Relaxed structures from a DFT study of Ca on Al's site in Al2O3 (R-3c)

They can include metastable forms and reference structures, such as a clean host or a free molecule. Learned potentials proposed many of the starting structures, and made any amorphous part.

A periodic cell (Al75CaO114, net moment 1 μB), relaxed in HSE06:
190
Lattice="4.7596 10.9917 -4.3321 7.1393 -9.6178 -4.3321 -11.8989 -1.374 -4.3321" pbc="T T T"
Al -0.019 0.011 -11.063
Al -0.029 -2.757 -10.578
Al -2.382 1.394 -10.591
Al 2.395 1.358 -10.562
O 1.643 -2.851 -9.768
O -0.732 -1.257 -9.752
O -3.296 0.007 -9.757
O 1.451 -0.004 -9.756
O -0.725 1.266 -9.761
O 1.646 2.849 -9.765
O -3.096 -5.386 -9.74
O -0.922 -4.129 -9.73
O -3.114 -2.863 -9.736
O 4.033 -1.269 -9.739
O 6.209 0.004 -9.745
O 4.038 1.265 -9.73
O -3.116 2.872 -9.734
O -0.927 4.135 -9.735
O -3.116 5.401 -9.739
Al -4.748 -5.464 -8.907
Al 0 -5.492 -8.899
Al -2.383 -1.373 -8.904
Al 2.377 -1.377 -8.9
Al 7.109 -1.386 -8.903
Al -4.762 2.749 -8.902
Al -0.001 2.751 -8.904
Al 4.762 2.753 -8.903
Al -2.345 6.824 -8.854
Al -4.796 -8.201 -8.435
Al -2.371 -4.12 -8.416
Al 2.377 -4.123 -8.416
Al -4.75 0.009 -8.431
Al -0.003 -0.001 -8.419
Al 4.756 0.008 -8.414
Al 9.495 -0.047 -8.426
Al -2.383 4.103 -8.415
Al 2.379 4.12 -8.422
Al -4.768 8.203 -8.313
O -3.83 -9.655 -7.655
O -1.621 -8.352 -7.568
O -4.026 -6.757 -7.579
O 0.737 -6.748 -7.577
O -6.212 -5.483 -7.571
O -1.457 -5.499 -7.576
O 3.296 -5.488 -7.58
O -4.027 -4.231 -7.577
O 0.724 -4.232 -7.589
O 5.48 -4.223 -7.593
O -6.403 -2.626 -7.589
O -1.65 -2.634 -7.583
O 3.105 -2.633 -7.592
O 7.854 -2.643 -7.567
O -3.836 -1.37 -7.59
O 0.922 -1.375 -7.594
O 5.675 -1.369 -7.582
O -6.399 -0.089 -7.591
O -1.652 -0.112 -7.591
O 3.105 -0.111 -7.589
O 7.859 -0.115 -7.576
O -4.027 1.493 -7.588
O 0.728 1.487 -7.596
O 5.493 1.49 -7.579
O 10.255 1.487 -7.615
O -1.457 2.742 -7.586
O 3.304 2.746 -7.594
O -6.21 2.754 -7.579
O 8.056 2.759 -7.58
O -4.032 4.015 -7.577
O 0.726 4.006 -7.591
O 5.483 4.013 -7.58
O -6.414 5.605 -7.584
O -1.656 5.595 -7.57
O 3.101 5.598 -7.583
O -3.827 6.859 -7.577
O 0.908 6.856 -7.596
O -1.657 8.123 -7.585
O -6.439 8.156 -7.618
O -6.426 -8.328 -7.531
O 10.427 -1.406 -7.53
O -4 9.719 -7.519
Al -2.38 -6.867 -6.733
Al 2.387 -6.861 -6.733
Al -7.147 -6.85 -6.727
Al 9.504 -2.767 -6.724
Al -4.75 -2.74 -6.742
Al 0.001 -2.745 -6.74
Al 4.753 -2.746 -6.747
Al -7.132 1.399 -6.739
Al -2.376 1.369 -6.735
Al 2.376 1.376 -6.748
Al 7.142 1.378 -6.741
Al -4.77 5.48 -6.724
Al 0.003 5.484 -6.735
Al 4.747 5.493 -6.74
Al -2.353 9.619 -6.716
Al 2.391 -9.613 -6.257
Al -4.761 -5.497 -6.26
Al -0.004 -5.493 -6.255
Al 4.772 -5.488 -6.254
Al -2.369 -1.37 -6.252
Al 2.368 -1.369 -6.257
Al 7.142 -1.367 -6.258
Al -7.097 -1.312 -6.31
Al -9.519 2.738 -6.264
Al -4.746 2.749 -6.256
Al 0 2.737 -6.253
Al 4.762 2.748 -6.262
Al 2.361 6.874 -6.256
Al 7.125 6.864 -6.255
Al -2.38 6.862 -6.226
O -8.009 -2.731 -5.497
O 1.669 2.656 -5.452
O 4.034 -9.727 -5.417
O 1.649 -8.13 -5.413
O 6.277 -7.871 -5.377
O -0.926 -6.871 -5.417
O 3.804 -6.837 -5.406
O -3.112 -5.612 -5.418
O 1.637 -5.603 -5.411
O 6.43 -5.51 -5.432
O -5.502 -4.004 -5.416
O -0.732 -4.016 -5.419
O 4.036 -4.005 -5.421
O 1.468 -2.774 -5.449
O -3.308 -2.75 -5.421
O 6.216 -2.724 -5.41
O -9.776 -1.563 -5.359
O -5.484 -1.478 -5.424
O -0.72 -1.493 -5.427
O 4.027 -1.485 -5.424
O -7.813 0.141 -5.409
O -3.125 0.115 -5.443
O 1.653 0.123 -5.436
O 6.413 0.12 -5.419
O -10.424 1.343 -5.42
O -5.664 1.388 -5.411
O -0.928 1.37 -5.427
O 3.844 1.379 -5.431
O -7.863 2.641 -5.411
O -3.108 2.639 -5.42
O 6.415 2.641 -5.418
O -5.491 4.235 -5.417
O -0.729 4.229 -5.419
O 4.034 4.22 -5.415
O -3.313 5.493 -5.415
O 1.45 5.493 -5.418
O 6.215 5.495 -5.41
O -0.744 6.744 -5.41
O 4.018 6.709 -5.412
O 1.559 8.314 -5.429
O 6.413 8.373 -5.411
O 3.677 9.372 -5.369
Al 4.716 -8.212 -4.564
Al -2.381 -4.126 -4.572
Al 2.384 -4.126 -4.585
Al -4.747 0.001 -4.573
Al 4.758 0.006 -4.603
Al -2.382 4.117 -4.57
Al 2.377 4.124 -4.58
Al 4.731 8.172 -4.564
Al 0.002 0.003 -4.511
Al -9.417 0.069 -4.514
Al 2.366 -6.855 -4.09
Al 0.002 -2.754 -4.109
Al -4.756 -2.746 -4.092
Al 4.78 -2.75 -4.11
Al -7.091 1.393 -4.088
Al -2.376 1.363 -4.095
Al 2.378 1.394 -4.12
Al -0.004 5.494 -4.088
Al 4.752 5.475 -4.094
O -1.662 -2.883 -3.264
O 3.138 -2.886 -3.265
O -4.042 -1.265 -3.254
O 0.814 -1.316 -3.346
O -1.515 -0.035 -3.32
O 3.327 0.011 -3.284
O 0.75 1.346 -3.333
O -1.665 2.88 -3.264
O 3.123 2.865 -3.255
O 0.929 4.132 -3.251
O 3.102 -5.379 -3.24
O 0.923 -4.124 -3.245
O -6.208 0.003 -3.244
O -4.032 1.268 -3.249
O 3.109 5.377 -3.245
Al 2.416 -1.416 -2.522
Al -2.38 -1.385 -2.421
Al -0.014 2.76 -2.432
Ca 0.074 -0.007 -1.641

A periodic cell (Al75CaO114, charge -1), relaxed in HSE06:
190
Lattice="4.7596 10.9917 -4.3321 7.1393 -9.6178 -4.3321 -11.8989 -1.374 -4.3321" pbc="T T T"
Al -0.001 0.002 -11.081
Al -0.017 -2.75 -10.589
Al -2.376 1.391 -10.589
Al 2.39 1.364 -10.589
O 1.644 -2.854 -9.758
O -0.73 -1.257 -9.756
O -3.296 0.005 -9.758
O 1.454 -0.001 -9.756
O -0.726 1.263 -9.756
O 1.65 2.854 -9.759
O -3.097 -5.38 -9.741
O -0.92 -4.126 -9.733
O -3.115 -2.86 -9.738
O 4.035 -1.265 -9.738
O 6.208 0.011 -9.741
O 4.034 1.27 -9.733
O -3.116 2.861 -9.733
O -0.921 4.13 -9.738
O -3.113 5.374 -9.741
Al -4.754 -5.454 -8.906
Al 0.001 -5.495 -8.903
Al -2.381 -1.372 -8.906
Al 2.379 -1.373 -8.906
Al 7.101 -1.387 -8.905
Al -4.762 2.749 -8.903
Al 0 2.75 -8.906
Al 4.759 2.752 -8.903
Al -2.349 6.846 -8.905
Al -4.794 -8.195 -8.427
Al -2.369 -4.118 -8.419
Al 2.376 -4.118 -8.424
Al 9.495 -0.051 -8.426
Al -4.756 0.003 -8.424
Al -0.001 0.002 -8.429
Al 4.752 0.011 -8.419
Al -2.384 4.113 -8.419
Al 2.379 4.119 -8.424
Al -4.703 8.252 -8.426
O -3.843 -9.624 -7.619
O -1.639 -8.351 -7.581
O 0.731 -6.752 -7.58
O -4.029 -6.747 -7.576
O -6.215 -5.478 -7.567
O -1.457 -5.498 -7.578
O 3.292 -5.484 -7.581
O -4.022 -4.228 -7.582
O 0.724 -4.233 -7.59
O 5.476 -4.219 -7.592
O -6.393 -2.631 -7.592
O -1.647 -2.633 -7.587
O 3.106 -2.63 -7.59
O 7.853 -2.641 -7.567
O -3.833 -1.373 -7.59
O 0.923 -1.372 -7.595
O 5.673 -1.366 -7.582
O -6.397 -0.106 -7.581
O -1.652 -0.111 -7.595
O 3.105 -0.107 -7.587
O 7.858 -0.113 -7.576
O -4.03 1.492 -7.59
O 0.727 1.488 -7.595
O 5.491 1.49 -7.578
O 10.257 1.487 -7.619
O -6.215 2.745 -7.58
O -1.459 2.745 -7.587
O 3.304 2.746 -7.59
O 8.053 2.759 -7.581
O -4.036 4.013 -7.578
O 0.725 4.008 -7.59
O 5.483 4.012 -7.58
O -6.415 5.597 -7.581
O -1.653 5.599 -7.582
O 3.104 5.596 -7.581
O -3.831 6.865 -7.576
O 0.916 6.854 -7.592
O -6.416 8.143 -7.619
O -1.639 8.124 -7.567
O -6.432 -8.324 -7.527
O 10.425 -1.405 -7.527
O -3.996 9.734 -7.527
Al -2.379 -6.871 -6.737
Al 2.381 -6.859 -6.736
Al -7.15 -6.848 -6.724
Al 9.506 -2.765 -6.723
Al -4.751 -2.743 -6.739
Al 0.003 -2.743 -6.74
Al 4.752 -2.74 -6.738
Al -7.133 1.37 -6.736
Al -2.379 1.371 -6.74
Al 2.375 1.377 -6.74
Al 7.141 1.379 -6.737
Al -4.764 5.498 -6.737
Al -0.002 5.488 -6.738
Al 4.751 5.495 -6.737
Al -2.358 9.618 -6.723
Al 2.388 -9.612 -6.26
Al -4.754 -5.498 -6.257
Al -0.005 -5.491 -6.258
Al 4.767 -5.482 -6.252
Al -7.134 -1.385 -6.252
Al -2.37 -1.368 -6.254
Al 2.37 -1.365 -6.253
Al 7.139 -1.365 -6.257
Al -9.52 2.74 -6.26
Al -0.002 2.738 -6.254
Al 4.759 2.745 -6.258
Al -4.756 2.752 -6.258
Al -2.387 6.868 -6.257
Al 2.365 6.873 -6.252
Al 7.131 6.877 -6.26
O 1.466 -2.771 -5.453
O -3.135 0.118 -5.453
O 1.668 2.658 -5.453
O 4.035 -9.723 -5.42
O 1.648 -8.128 -5.413
O 6.265 -7.844 -5.369
O -0.922 -6.872 -5.418
O 3.798 -6.834 -5.408
O -3.103 -5.612 -5.418
O 1.635 -5.599 -5.412
O 6.422 -5.494 -5.431
O -5.463 -4.018 -5.411
O -0.731 -4.015 -5.421
O 4.03 -3.999 -5.417
O -7.971 -2.812 -5.432
O -3.296 -2.746 -5.419
O 6.212 -2.719 -5.411
O -9.928 -1.501 -5.369
O -5.481 -1.488 -5.417
O -0.72 -1.492 -5.434
O 4.027 -1.479 -5.419
O -7.82 0.13 -5.408
O 1.652 0.126 -5.433
O 6.412 0.122 -5.418
O -10.441 1.369 -5.42
O -5.669 1.386 -5.412
O -0.934 1.371 -5.433
O 3.843 1.377 -5.421
O -7.865 2.639 -5.413
O -3.113 2.642 -5.421
O 6.413 2.64 -5.418
O -5.492 4.237 -5.418
O -0.732 4.23 -5.419
O 4.032 4.218 -5.412
O -3.311 5.495 -5.418
O 1.449 5.493 -5.417
O 6.216 5.494 -5.413
O -0.75 6.742 -5.411
O 4.02 6.709 -5.408
O 1.547 8.311 -5.432
O 6.404 8.359 -5.42
O 3.661 9.351 -5.369
Al 4.712 -8.205 -4.559
Al -2.377 -4.124 -4.571
Al 2.38 -4.115 -4.577
Al -9.464 0.024 -4.559
Al -4.756 -0.001 -4.577
Al 4.761 0.007 -4.571
Al -2.386 4.123 -4.571
Al 2.374 4.121 -4.577
Al 4.75 8.186 -4.559
Al 0 0.002 -4.509
Al 2.363 -6.851 -4.092
Al -4.757 -2.753 -4.091
Al 0.009 -2.745 -4.104
Al 4.763 -2.74 -4.091
Al -7.117 1.381 -4.092
Al -2.384 1.367 -4.103
Al 2.374 1.383 -4.104
Al -0.008 5.498 -4.091
Al 4.752 5.475 -4.092
O 0.918 -4.128 -3.251
O -1.661 -2.885 -3.265
O 3.12 -2.869 -3.254
O -4.046 -1.265 -3.254
O 0.81 -1.311 -3.346
O -1.542 -0.044 -3.346
O 3.33 0.007 -3.265
O -4.036 1.271 -3.251
O 0.731 1.36 -3.346
O -1.67 2.884 -3.265
O 3.116 2.862 -3.251
O 0.925 4.139 -3.254
O 3.101 -5.377 -3.244
O -6.209 0.005 -3.244
O 3.107 5.377 -3.244
Al -2.391 -1.394 -2.426
Al 2.403 -1.371 -2.426
Al -0.014 2.77 -2.426
Ca 0 0.002 -1.665
